Relaxed structures from a DFT study of As on Ga's site at the As core of the 90° Shockley partial in GaAs (F-43m)

They can include metastable forms and reference structures, such as a clean host or a free molecule. Learned potentials proposed many of the starting structures, and made any amorphous part.

The defect in the dipole's cell (As289Ga287), relaxed in r2SCAN:
576
Lattice="19.6274 -19.6999 0.0151 21.968 19.6999 -0.0305 0 0 16.0337" pbc="T T T"
As 20.43 -16.824 0.016
Ga 22.723 -15.995 0.013
As 15.674 -13.537 0.015
As 22.625 -13.537 0.008
Ga 17.999 -12.713 0.015
As 10.982 -10.256 0.021
As 17.969 -10.252 0.009
Ga 20.291 -9.435 0.006
As 20.328 -6.976 0.004
As 27.214 -6.978 -0.002
Ga 22.646 -6.152 -0.001
Ga 29.518 -6.177 0.02
Ga 8.596 -6.115 0.017
Ga 15.705 -6.14 0
As 36.222 -3.793 -0.001
As 8.503 -3.659 0.019
As 29.6 -3.714 0.02
Ga 3.809 -2.864 0.018
Ga 18.193 -2.869 -0.003
As 18.535 -0.425 -0.004
Ga 1.105 0.417 0.028
As 35.423 2.817 0.029
As 21.141 2.87 -0.01
Ga 16.639 3.749 -0.005
Ga 37.742 3.703 0
As 30.609 6.085 0.008
As 16.71 6.184 0.002
As 23.581 6.163 -0.009
Ga 19.002 6.989 -0.006
Ga 25.91 6.978 -0.007
Ga 32.941 6.953 0.002
As 12.132 9.411 -0.016
As 19.023 9.436 0.002
As 25.947 9.438 -0.005
Ga 14.427 10.206 0.021
Ga 21.318 10.265 -0.007
Ga 28.273 10.262 0.005
As 21.28 12.72 -0.005
As 28.247 12.726 -0.006
Ga 16.682 13.462 -0.007
Ga 23.582 13.545 -0.01
As 23.472 16 -0.016
Ga 18.843 16.802 -0.011
As 3.445 -0.414 0.081
Ga 7.907 0.398 0.059
Ga 30.588 3.587 0.059
As 14.399 12.646 0.064
Ga 31.905 -2.919 0.295
Ga 13.885 0.617 0.266
As 32.641 -0.587 0.923
Ga 11.642 0.608 1.301
Ga 12.179 -6.049 1.943
As 12.241 -3.568 1.851
As 28.826 -0.473 1.934
Ga 24.335 0.426 1.919
As 10.968 2.93 1.894
Ga 8.703 7.01 1.943
As 16.977 -16.821 2.02
Ga 19.283 -15.987 2.021
As 19.17 -13.534 2.015
As 26.045 -13.506 1.988
Ga 14.471 -12.745 2.021
Ga 21.476 -12.715 2.01
As 14.467 -10.262 2.011
As 21.441 -10.26 2.007
As 28.307 -10.258 1.986
Ga 30.615 -9.507 1.999
Ga 9.818 -9.388 2.027
Ga 16.803 -9.432 2.015
Ga 23.743 -9.433 2.005
As 30.612 -7.079 2.006
As 16.843 -6.964 2.018
As 23.773 -6.98 2.002
As 9.829 -6.896 2.016
Ga 19.18 -6.152 2.009
Ga 26.078 -6.172 1.997
As 5.024 -3.668 2.029
As 19.31 -3.692 2.012
As 26.171 -3.715 1.993
Ga 21.648 -2.858 1.994
Ga 28.473 -2.925 2.006
Ga 14.685 -2.809 1.976
As 34.87 -0.679 1.953
As 21.977 -0.409 1.974
Ga 17.497 0.41 2.024
Ga 39.266 0.423 1.98
As 4.236 2.872 2.002
As 17.715 2.867 1.999
As 24.637 2.873 1.975
Ga 34.136 3.565 2.029
Ga 20.016 3.698 1.996
Ga 27.01 3.669 1.986
Ga 6.491 3.753 1.961
Ga 13.211 3.818 1.966
As 27.089 6.139 1.988
As 34.102 6.069 2.002
As 13.269 6.237 1.998
As 20.126 6.153 1.998
Ga 29.44 6.936 2.023
Ga 15.573 6.983 2.006
Ga 22.432 6.989 1.996
As 15.579 9.418 2.021
As 22.47 9.446 1.999
As 29.465 9.427 2.004
Ga 17.869 10.238 2.007
Ga 24.784 10.275 1.997
As 17.831 12.685 2.011
As 24.76 12.735 1.997
Ga 20.115 13.524 2.001
Ga 27.078 13.572 2
As 20.002 15.977 1.993
Ga 22.282 16.817 1.986
As 21.955 19.273 1.989
Ga 32.902 -6.314 2.123
Ga 35.167 -3.097 2.074
Ga 7.345 -2.791 2.065
As 15.208 -0.4 2.056
Ga 4.646 0.424 2.069
As 31.7 2.751 2.12
As 7.029 -0.338 2.204
As 32.893 -3.894 2.262
Ga 31.081 0.348 2.502
As 11.753 -0.36 3.631
Ga 11.192 -2.749 3.912
Ga 27.656 0.401 3.881
Ga 9.856 3.799 3.923
As 9.845 6.231 3.94
As 20.436 -16.824 4.024
Ga 22.73 -15.996 4.025
As 15.681 -13.539 4.019
As 22.618 -13.545 4.015
Ga 18.003 -12.715 4.017
Ga 24.91 -12.723 4.007
As 10.982 -10.257 4.026
As 17.974 -10.257 4.014
As 24.866 -10.276 4.006
Ga 27.161 -9.478 3.995
Ga 13.306 -9.384 4.005
Ga 20.293 -9.44 4.01
As 20.33 -6.983 4.008
As 27.161 -7.044 4.002
As 13.325 -6.896 3.983
Ga 29.47 -6.331 4.007
Ga 22.643 -6.154 4.003
Ga 15.683 -6.108 4.019
Ga 8.673 -5.998 4.026
As 29.467 -3.916 3.993
As 22.761 -3.698 3.997
As 15.779 -3.642 4.027
As 8.699 -3.491 4.032
Ga 3.784 -2.876 4.022
Ga 25.074 -2.875 3.991
Ga 18.161 -2.849 4.012
As 3.441 -0.421 4.021
As 25.352 -0.422 3.96
As 38.148 -0.433 3.971
Ga 1.123 0.42 4.004
Ga 14.052 0.395 4.044
Ga 20.866 0.421 4.008
Ga 35.8 0.411 3.975
As 28.148 2.829 4.011
As 35.428 2.85 4.008
As 14.283 2.868 3.953
As 21.151 2.872 3.994
As 7.572 2.997 3.99
Ga 16.578 3.681 3.997
Ga 23.482 3.706 3.982
Ga 37.756 3.704 3.989
As 16.68 6.136 4.008
As 23.593 6.167 3.992
Ga 12.135 7.013 4.001
Ga 18.978 6.959 4.002
Ga 25.923 6.993 3.989
Ga 32.94 6.951 4.007
As 12.129 9.44 4.007
As 19.01 9.411 4.007
As 25.968 9.462 3.995
Ga 14.441 10.18 4.041
Ga 21.306 10.25 4.004
Ga 28.3 10.304 4
As 21.271 12.706 4.005
As 28.306 12.788 3.996
Ga 16.705 13.445 4.045
Ga 23.571 13.534 3.999
As 23.455 15.988 3.994
Ga 18.876 16.81 4.01
As 36.279 -3.815 4.088
As 18.519 -0.406 4.067
Ga 30.567 3.617 4.102
As 30.596 6.103 4.06
As 14.432 12.604 4.085
Ga 31.683 -3.05 4.239
Ga 8.067 0.607 4.291
As 31.141 -0.652 4.797
Ga 10.306 0.597 5.327
As 28.829 -0.625 5.76
As 10.938 2.921 5.905
As 16.964 -16.824 6.029
Ga 19.275 -15.994 6.029
As 19.163 -13.539 6.025
As 26.043 -13.506 6.025
Ga 14.511 -12.698 6.02
Ga 21.472 -12.723 6.022
As 21.432 -10.267 6.018
As 28.308 -10.262 5.999
As 14.487 -10.231 6.006
Ga 30.61 -9.488 6.027
Ga 9.817 -9.386 6.027
Ga 16.819 -9.422 6.015
Ga 23.734 -9.445 6.008
As 30.606 -7.058 6.033
As 16.856 -6.963 6.009
As 23.755 -6.996 6.01
As 9.828 -6.897 6.028
Ga 19.189 -6.152 6.01
Ga 26.059 -6.206 6.006
Ga 12.177 -6.049 6.007
As 26.124 -3.76 6.004
As 4.997 -3.697 6.019
As 19.315 -3.697 6.004
As 12.23 -3.563 6.005
Ga 28.421 -3.03 5.975
Ga 35.088 -2.954 6.037
Ga 21.649 -2.865 6.001
Ga 7.305 -2.81 6.017
As 34.801 -0.487 5.965
As 21.974 -0.417 6.003
Ga 24.284 0.442 5.971
Ga 39.293 0.423 5.971
As 4.231 2.876 6.018
As 17.693 2.864 6.007
As 24.612 2.886 5.994
Ga 13.229 3.709 5.968
Ga 20.009 3.687 5.997
Ga 26.966 3.707 5.979
Ga 34.243 3.695 6.034
Ga 6.497 3.754 6.02
As 20.121 6.146 6.005
As 13.255 6.158 5.989
As 27.072 6.168 5.999
As 34.157 6.157 6.009
Ga 15.555 6.948 6.017
Ga 8.708 6.999 5.962
Ga 22.431 6.977 5.998
Ga 29.414 6.987 6.028
As 15.578 9.388 6.041
As 22.467 9.436 6.006
As 29.454 9.46 6.013
Ga 17.873 10.204 6.022
Ga 24.781 10.261 6.001
As 17.852 12.645 6.035
As 24.749 12.719 6.002
Ga 20.124 13.522 6.015
Ga 27.065 13.55 5.996
As 20.023 15.98 6.015
Ga 22.301 16.823 6.008
As 22.002 19.284 5.993
Ga 32.904 -6.303 6.091
Ga 14.642 -2.78 6.054
As 6.746 -0.401 6.098
Ga 4.464 0.412 6.062
Ga 17.323 0.419 6.066
As 31.915 2.829 6.118
As 32.876 -3.87 6.169
As 14.93 -0.331 6.194
Ga 32.568 0.447 6.431
As 10.197 -0.387 7.637
Ga 27.833 0.427 7.845
Ga 10.816 -2.773 7.913
As 25.461 -0.417 7.917
Ga 35.928 0.389 7.922
Ga 9.871 3.768 7.925
As 20.432 -16.825 8.037
Ga 22.724 -15.996 8.033
As 15.681 -13.529 8.03
As 22.624 -13.539 8.026
Ga 18.004 -12.708 8.031
Ga 24.906 -12.68 8.017
As 10.981 -10.245 8.035
As 17.97 -10.249 8.025
As 24.878 -10.237 8.015
Ga 13.316 -9.411 8.014
Ga 20.291 -9.434 8.022
Ga 27.183 -9.44 8.003
As 20.324 -6.976 8.021
As 27.201 -6.992 8.011
As 13.356 -6.94 7.99
Ga 22.641 -6.154 8.015
Ga 29.506 -6.208 8.029
Ga 8.596 -6.112 8.034
Ga 15.706 -6.138 8.016
As 29.559 -3.75 8.017
As 36.235 -3.798 8.024
As 8.504 -3.657 8.036
As 15.833 -3.683 8.011
As 22.758 -3.694 8.011
Ga 3.813 -2.866 8.042
Ga 18.192 -2.868 8.014
Ga 25.074 -2.863 7.998
As 18.531 -0.424 8.012
As 38.226 -0.437 7.99
Ga 20.849 0.422 7.992
As 35.447 2.828 8.023
As 7.628 2.878 8.001
As 21.137 2.87 8.005
As 28.171 2.863 7.955
As 14.358 2.998 8.005
Ga 30.574 3.641 8.046
Ga 16.64 3.747 8.015
Ga 23.464 3.71 7.997
Ga 37.76 3.713 8.013
As 30.595 6.122 8.022
As 9.84 6.202 7.96
As 16.71 6.182 8.024
As 23.579 6.165 8.007
Ga 12.138 6.976 7.99
Ga 19.004 6.984 8.017
Ga 25.906 6.983 8.006
Ga 32.936 6.967 8.007
As 12.133 9.407 8.001
As 19.026 9.43 8.03
As 25.945 9.443 8.01
Ga 14.431 10.194 8.042
Ga 21.321 10.262 8.015
Ga 28.269 10.271 8.019
As 21.284 12.717 8.021
As 28.246 12.732 8.01
Ga 16.69 13.458 8.02
Ga 23.585 13.543 8.013
As 23.477 15.998 8.013
Ga 18.854 16.799 8.013
As 3.451 -0.415 8.11
Ga 1.113 0.417 8.065
Ga 7.907 0.397 8.077
As 14.408 12.632 8.084
Ga 31.87 -3.036 8.218
Ga 13.887 0.616 8.284
As 32.436 -0.643 8.682
Ga 11.643 0.608 9.319
As 34.696 -0.615 9.788
As 12.242 -3.566 9.869
As 28.727 -0.464 9.895
Ga 24.31 0.43 9.938
As 10.969 2.93 9.911
As 16.982 -16.816 10.039
Ga 19.288 -15.985 10.041
As 19.17 -13.533 10.033
As 26.045 -13.506 10.006
Ga 14.473 -12.74 10.033
Ga 21.477 -12.715 10.028
As 14.467 -10.259 10.026
As 21.44 -10.26 10.024
As 28.305 -10.26 10.003
Ga 30.615 -9.513 10.016
Ga 9.818 -9.384 10.044
Ga 16.803 -9.431 10.032
Ga 23.742 -9.433 10.022
As 30.605 -7.085 10.02
As 16.842 -6.964 10.035
As 23.769 -6.981 10.018
As 9.83 -6.894 10.034
Ga 19.18 -6.152 10.028
Ga 26.073 -6.174 10.011
Ga 12.18 -6.047 9.96
As 19.308 -3.692 10.031
As 26.162 -3.716 10.003
Ga 35.107 -3.033 10.036
Ga 21.644 -2.859 10.015
Ga 28.463 -2.931 10.009
Ga 14.686 -2.809 9.995
As 21.962 -0.41 9.996
Ga 17.5 0.409 10.045
Ga 39.249 0.428 10.021
As 4.238 2.872 10.022
As 17.716 2.865 10.018
As 24.627 2.876 9.99
Ga 34.149 3.584 10.009
Ga 20.018 3.695 10.016
Ga 26.994 3.68 9.984
Ga 6.492 3.753 9.98
Ga 13.211 3.818 9.984
As 20.129 6.149 10.019
As 27.083 6.147 10.002
As 34.098 6.082 10.005
As 13.269 6.237 10.017
Ga 8.703 7.008 9.961
Ga 15.573 6.983 10.028
Ga 22.435 6.986 10.015
Ga 29.428 6.96 10.032
As 15.579 9.42 10.047
As 22.473 9.444 10.02
As 29.46 9.444 10.021
Ga 17.868 10.24 10.031
Ga 24.787 10.273 10.017
As 17.829 12.69 10.04
As 24.763 12.733 10.018
Ga 20.114 13.525 10.024
Ga 27.081 13.571 10.021
As 19.998 15.979 10.022
Ga 22.28 16.818 10.013
As 21.943 19.274 10.023
Ga 32.893 -6.319 10.127
As 5.028 -3.669 10.051
Ga 7.348 -2.791 10.085
As 15.21 -0.399 10.075
Ga 4.653 0.424 10.092
As 31.689 2.797 10.087
As 32.863 -3.889 10.237
As 7.034 -0.338 10.225
Ga 30.968 0.437 10.267
As 11.755 -0.361 11.65
Ga 11.194 -2.749 11.931
Ga 27.638 0.412 11.887
Ga 35.632 0.42 11.933
Ga 9.858 3.801 11.941
As 20.438 -16.823 12.044
Ga 22.731 -15.994 12.043
As 15.674 -13.542 12.034
As 22.619 -13.543 12.033
Ga 18 -12.717 12.034
Ga 24.911 -12.721 12.025
As 10.982 -10.26 12.042
As 17.972 -10.259 12.031
As 24.867 -10.274 12.023
Ga 27.162 -9.476 12.012
Ga 13.306 -9.385 12.023
Ga 20.293 -9.44 12.028
As 20.331 -6.983 12.026
As 27.16 -7.041 12.017
As 13.325 -6.897 12
Ga 29.468 -6.329 12.021
Ga 22.645 -6.153 12.022
Ga 15.683 -6.109 12.037
Ga 8.675 -5.999 12.046
As 29.461 -3.911 12.001
As 22.767 -3.697 12.016
As 15.78 -3.643 12.046
Ga 3.784 -2.875 12.042
Ga 25.083 -2.874 12.011
Ga 18.162 -2.85 12.033
As 3.44 -0.421 12.041
As 25.343 -0.419 11.975
As 38.033 -0.428 11.97
Ga 1.121 0.422 12.025
Ga 20.87 0.419 12.037
As 28.128 2.838 12.01
As 14.284 2.868 11.972
As 21.154 2.87 12.016
As 35.41 2.864 12.002
As 7.574 2.998 12.008
Ga 16.579 3.681 12.016
Ga 23.484 3.704 12.003
Ga 37.757 3.701 12
As 16.681 6.135 12.027
As 9.846 6.233 11.958
As 23.595 6.165 12.012
Ga 32.942 6.947 12.021
Ga 12.136 7.017 12.019
Ga 18.979 6.958 12.021
Ga 25.924 6.991 12.009
As 12.127 9.445 12.026
As 19.011 9.411 12.026
As 25.97 9.46 12.015
Ga 21.307 10.25 12.023
Ga 28.301 10.304 12.023
As 21.271 12.706 12.024
As 28.308 12.787 12.018
Ga 16.679 13.488 12.05
Ga 23.572 13.533 12.018
As 23.456 15.987 12.014
Ga 18.839 16.822 12.02
As 36.219 -3.753 12.074
As 8.702 -3.493 12.051
As 18.522 -0.407 12.09
Ga 14.053 0.395 12.062
Ga 30.529 3.64 12.066
As 30.59 6.118 12.063
Ga 14.435 10.2 12.06
As 14.413 12.632 12.107
Ga 31.682 -3.054 12.222
Ga 8.072 0.609 12.309
As 31.123 -0.621 12.507
Ga 10.309 0.599 13.345
As 28.895 -0.604 13.717
As 10.94 2.922 13.922
As 16.952 -16.821 14.044
Ga 19.269 -15.995 14.045
As 19.16 -13.539 14.042
As 26.044 -13.503 14.042
Ga 14.506 -12.704 14.039
Ga 21.47 -12.721 14.039
As 21.435 -10.265 14.035
As 28.309 -10.257 14.017
As 14.484 -10.236 14.024
Ga 30.609 -9.479 14.045
Ga 9.819 -9.393 14.047
Ga 16.817 -9.425 14.033
Ga 23.737 -9.44 14.026
As 16.856 -6.965 14.026
As 23.765 -6.988 14.027
As 9.829 -6.902 14.047
Ga 19.19 -6.153 14.029
Ga 26.071 -6.193 14.025
Ga 12.176 -6.051 14.025
As 5 -3.699 14.036
As 19.32 -3.698 14.023
As 26.154 -3.744 14.021
As 12.23 -3.565 14.023
Ga 28.462 -3.009 14.002
Ga 21.656 -2.865 14.022
Ga 7.307 -2.81 14.033
As 21.992 -0.418 14.029
As 34.68 -0.444 14.017
Ga 24.311 0.438 14.006
Ga 39.238 0.424 13.966
As 4.234 2.878 14.034
As 17.695 2.863 14.025
As 24.619 2.883 14.015
Ga 13.23 3.712 13.985
Ga 20.011 3.686 14.016
Ga 26.972 3.703 14.001
Ga 34.254 3.678 14.048
Ga 6.499 3.756 14.037
As 20.122 6.145 14.023
As 34.15 6.144 14.028
As 13.256 6.161 14.006
As 27.076 6.162 14.02
Ga 8.709 7.003 13.979
Ga 15.553 6.956 14.031
Ga 22.432 6.976 14.016
As 22.469 9.434 14.023
As 29.458 9.449 14.034
Ga 17.867 10.218 14.029
Ga 24.783 10.258 14.02
As 17.837 12.666 14.033
As 24.751 12.717 14.019
Ga 20.114 13.529 14.025
Ga 27.067 13.548 14.015
As 20.003 15.987 14.019
Ga 22.285 16.828 14.015
As 21.965 19.287 13.993
As 30.598 -7.047 14.053
Ga 32.884 -6.264 14.116
Ga 35.029 -2.949 14.058
Ga 14.642 -2.781 14.072
As 6.749 -0.401 14.113
Ga 4.469 0.414 14.077
Ga 17.323 0.418 14.085
As 31.896 2.862 14.058
Ga 29.42 6.971 14.055
As 15.574 9.398 14.054
As 32.814 -3.82 14.22
As 14.93 -0.331 14.213
As 32.306 0.358 14.438
As 10.197 -0.388 15.654
Ga 10.815 -2.775 15.93
As 25.524 -0.422 15.94
Ga 27.923 0.418 15.901
Ga 9.872 3.77 15.942
Ga 24.908 -12.676 16.033
As 24.883 -10.231 16.032
Ga 13.315 -9.416 16.033
Ga 27.188 -9.429 16.021
As 13.356 -6.943 16.008
As 15.833 -3.684 16.027
As 22.772 -3.692 16.028
Ga 25.094 -2.864 16.018
As 38.194 -0.436 15.988
Ga 20.855 0.421 16.01
Ga 35.872 0.374 16.017
As 7.629 2.879 16.017
As 28.185 2.856 15.979
As 14.358 2.999 16.022
Ga 23.471 3.708 16.018
As 9.84 6.205 15.977
Ga 12.137 6.979 16.007
